Relaxed crystal structures

Ti3InC4 (Pm-3m), relaxed in r2SCAN:
{"group": "Pm-3m", "cell": {"a": 4.45}, "sites": [["Ti", "3c", 0, 0.5, 0.5], ["In", "1a", 0, 0, 0], ["C", "1b", 0.5, 0.5, 0.5], ["C", "3d", 0.5, 0, 0]]}

Ti3GaC4 (Pm-3m), relaxed in r2SCAN:
{"group": "Pm-3m", "cell": {"a": 4.346}, "sites": [["Ti", "3c", 0, 0.5, 0.5], ["Ga", "1a", 0, 0, 0], ["C", "1b", 0.5, 0.5, 0.5], ["C", "3d", 0.5, 0, 0]]}

Zr3GaC4 (Pm-3m), relaxed in r2SCAN:
{"group": "Pm-3m", "cell": {"a": 4.666}, "sites": [["Zr", "3c", 0, 0.5, 0.5], ["Ga", "1a", 0, 0, 0], ["C", "1b", 0.5, 0.5, 0.5], ["C", "3d", 0.5, 0, 0]]}

Zr3AlC4 (Pm-3m), relaxed in r2SCAN:
{"group": "Pm-3m", "cell": {"a": 4.637}, "sites": [["Zr", "3c", 0, 0.5, 0.5], ["Al", "1a", 0, 0, 0], ["C", "1b", 0.5, 0.5, 0.5], ["C", "3d", 0.5, 0, 0]]}

Zr3InC4 (Pm-3m), relaxed in r2SCAN:
{"group": "Pm-3m", "cell": {"a": 4.736}, "sites": [["Zr", "3c", 0, 0.5, 0.5], ["In", "1a", 0, 0, 0], ["C", "1b", 0.5, 0.5, 0.5], ["C", "3d", 0.5, 0, 0]]}
